Relaxed surfaces of BaW6Cl3Br11 (R3)

Miller indices refer to the conventional cell with roughly a = 10.1 Å, c = 23.6 Å. A slab's termination, or an adsorbate's site, needn't be the most stable one. Unless it was free, the lattice is the bulk crystal's, which may come from another functional.

A (01-12) slab (2 Ba, 22 Br, 6 Cl and 12 W atoms), relaxed in r2SCAN with the first 18 atoms held:
42
Lattice="9.9714 0 0 0 9.714 0 0 0 31.0909" pbc="T T F"
W 9.046 7.619 12.464
W 8.469 0.462 12.604
Br 7.797 5.367 12.981
Br 3.031 0.108 13.109
Cl 6.436 1.722 13.247
Br 1.161 6.646 13.763
W 0.575 9.224 13.898
Br 0 2.085 14.051
Br 8.098 8.633 14.724
Br 3.518 3.988 14.856
Cl 1.393 9.236 16.235
Br 6.85 4.633 16.499
Br 4.986 1.468 17.171
W 4.41 4.042 17.325
Br 3.828 6.626 17.451
Br 8.628 1.756 17.889
Br 1.961 3.441 18.119
Cl 7.128 7.748 18.258
Br 8.594 9.125 7.949
Br 1.882 0.03 9.554
Br 0.013 6.577 10.226
W 9.395 9.159 10.36
Br 8.819 2.043 10.508
Br 3.67 6.837 10.962
Br 6.944 8.562 11.173
Cl 2.175 3.143 11.288
W 1.504 8.207 11.663
W 0.933 1.049 11.802
Ba 4.943 4.128 12.109
W 6.478 3.092 18.624
W 5.905 5.645 18.76
Ba 0.026 8.725 18.828
W 4.047 2.505 19.423
W 3.471 5.062 19.552
Br 2.749 0.269 19.976
Br 8.014 4.704 20.057
Cl 1.408 6.345 20.15
Br 6.132 1.521 20.722
W 5.548 4.116 20.866
Br 4.957 6.702 20.989
Br 3.087 3.533 21.664
Cl 6.292 4.163 23.123

A (10-14) slab (3 Ba, 33 Br, 9 Cl and 18 W atoms), relaxed in r2SCAN with the first 33 atoms held:
63
Lattice="9.9714 0 0 0 13.9208 0 0 0 32.9376" pbc="T T F"
W 1.502 13.627 12.691
Br 7.16 7.041 12.754
W 9.044 12.803 13.251
Br 4.986 4.232 13.868
Cl 3.536 0.301 13.974
Br 3.825 7.775 14.06
Br 1.344 4.939 14.182
Br 1.158 11.461 14.18
Br 0 1.091 14.368
W 5.911 6.44 14.985
Cl 7.829 12.225 15.33
W 3.485 5.615 15.545
Br 8.011 5.105 15.875
Br 6.859 8.66 16.083
Br 6.453 1.824 16.299
Ba 4.986 12.866 16.331
W 5.561 4.29 16.446
W 4.411 7.813 16.642
Cl 3.592 10.148 16.742
Br 3.122 3.442 17.005
Br 1.955 7.002 17.21
W 6.488 6.484 17.545
Br 2.174 13.82 17.607
W 4.058 5.661 18.104
Br 0 11.01 18.722
Cl 8.522 7.079 18.828
Br 8.81 0.633 18.914
Br 6.143 4.318 19.033
Br 6.329 11.717 19.036
Br 4.986 7.869 19.221
W 0.925 13.219 19.838
Cl 2.843 5.083 20.184
W 8.47 12.394 20.399
Br 2.202 0.233 7.997
Br 0.008 11.373 9.018
Br 8.805 1.009 9.217
Br 6.397 12.15 9.317
W 0.931 13.587 10.123
W 8.46 12.759 10.686
Br 3.019 12.224 11.036
Br 1.872 1.905 11.248
Br 1.368 8.852 11.39
W 0.569 11.433 11.59
Ba 9.893 6.066 11.673
W 9.395 1.035 11.787
Cl 8.56 3.415 11.856
Br 8.099 10.584 12.167
Br 6.945 0.237 12.369
Br 3.016 11.866 20.725
Br 1.878 1.534 20.898
Ba 0.072 5.727 21.006
Br 1.447 8.535 21.263
W 0.572 11.075 21.315
W 9.403 0.681 21.486
Cl 8.674 3.13 21.608
Br 8.1 10.217 21.865
Br 6.948 13.814 22.039
W 1.51 13.28 22.4
W 9.039 12.461 22.968
Cl 3.45 13.864 23.662
Br 1.165 11.121 23.884
Br 9.965 0.771 24.059
Cl 7.856 11.961 24.968

A (11-20) slab (3 Ba, 33 Br, 9 Cl and 18 W atoms), relaxed in r2SCAN with the first 35 atoms held:
63
Lattice="9.714 0 0 -0.5217 13.9111 0 0 0 32.9493" pbc="T T F"
Cl 4.64 11.058 12.829
Cl 2.243 1.114 12.886
W 3.614 6.484 12.937
Br 5.155 4.366 13.3
Br 8.559 12.941 13.396
Cl 8.27 6.125 13.578
Br 5.889 0.848 14.247
Br 9.155 2.591 14.548
Br 5.225 7.931 14.467
W 0.984 0.471 14.919
Br 9.106 9.678 14.954
Br 2.278 5.756 15.078
Br 2.03 12.274 15.264
W 8.141 0.331 15.496
W 9.16 12.148 15.846
Br 2.607 1.918 16.422
Ba 9.246 6.803 16.422
Br 6.586 11.993 16.422
W 0.032 1.765 16.996
W 1.052 13.58 17.349
Br 7.167 1.631 17.583
Cl 0.044 4.103 17.815
Cl 6.839 8.069 17.871
W 8.21 13.439 17.923
Br 0.037 11.321 18.285
Br 3.963 5.986 18.382
Cl 3.152 13.081 18.564
Br 0.771 7.804 19.233
Br 0.629 0.976 19.452
Br 4.037 9.546 19.534
Br 4.51 2.723 19.94
W 5.58 7.427 19.905
Br 6.874 12.712 20.064
Br 7.148 5.318 20.25
W 3.023 7.287 20.482
Cl 6.77 8.058 7.966
Br 3.948 5.922 8.422
Br 0.814 7.699 9.264
Br 3.986 9.549 9.565
W 5.564 7.413 9.908
Br 4.627 2.581 10.026
Br 7.141 5.319 10.266
W 2.996 7.255 10.504
W 4.568 5.171 10.863
Br 7.194 8.87 11.422
Br 2.006 4.985 11.457
Ba 4.069 13.771 11.618
W 4.615 8.701 11.993
W 6.164 6.621 12.348
Br 2.043 8.578 12.603
W 4.572 5.212 20.85
Ba 4.211 13.726 21.231
Br 1.994 5.044 21.418
Br 7.181 8.934 21.383
W 4.615 8.742 21.974
W 6.189 6.662 22.341
Br 2.041 8.594 22.564
Cl 4.54 11.175 22.75
W 3.619 6.503 22.931
Br 5.194 4.379 23.28
Cl 8.235 6.258 23.496
Br 5.233 7.997 24.417
Br 2.322 5.834 25.008

A (01-15) slab (3 Ba, 33 Br, 9 Cl and 18 W atoms), relaxed in r2SCAN with the first 36 atoms held:
63
Lattice="9.9714 0 0 4.9857 16.3817 0 0 0 31.651" pbc="T T F"
W 8.469 11.902 12.613
Cl 12.114 14.889 12.577
Br 13.002 11.366 12.92
Br 4.986 2.079 13.051
W 10.546 10.49 13.38
Ba 4.986 15.485 13.605
Cl 6.436 12.769 13.73
Br 8.628 2.034 13.823
Br 6.85 5.229 13.786
Br 8.098 9.605 13.877
W 4.41 4.343 14.284
Br 9.971 12.757 14.613
Br 1.961 3.462 14.747
W 6.487 2.935 15.049
Br 7.797 16.182 15.037
W 4.06 2.059 15.525
Br 3.828 6.63 15.495
Cl 11.365 9.509 15.502
Br 13.489 14.138 16.149
Br 6.147 0.626 16.289
W 5.913 5.189 16.262
W 3.484 4.315 16.738
Cl 7.128 7.303 16.702
Br 8.016 3.779 17.044
Br 4.986 10.874 17.175
W 5.56 2.904 17.505
Ba 9.971 7.898 17.729
Cl 11.421 5.182 17.854
Br 8.628 10.829 17.948
Br 6.85 14.024 17.911
Br 3.113 2.018 18.002
W 4.41 13.138 18.408
Br 4.986 5.17 18.737
Br 11.932 12.257 18.871
Br 2.811 8.596 19.162
W 6.487 11.73 19.174
Br 8.565 12.93 7.96
Br 9.939 9.648 8.94
Br 11.828 12.802 9.655
Br 3.552 9.533 9.767
W 9.372 11.917 10.144
Br 6.93 11.038 10.652
W 11.467 10.499 10.911
Br 7.759 7.439 10.967
W 9.032 9.627 11.409
Br 8.799 14.235 11.385
Br 3.626 5.307 12.101
W 10.893 12.758 12.116
Br 11.127 8.204 12.201
Ba 9.968 15.581 19.545
Br 13.847 15.476 19.585
Cl 6.283 1.858 19.691
W 4.059 10.86 19.655
Br 6.139 9.427 20.419
W 5.93 13.986 20.383
W 13.458 13.145 20.846
Cl 7.291 16.035 20.851
Br 8.049 12.569 21.156
W 5.551 11.715 21.641
Cl 11.401 14.188 21.828
Br 13.053 10.876 22.121
Br 4.97 14.018 22.845
Cl 6.292 10.805 23.707
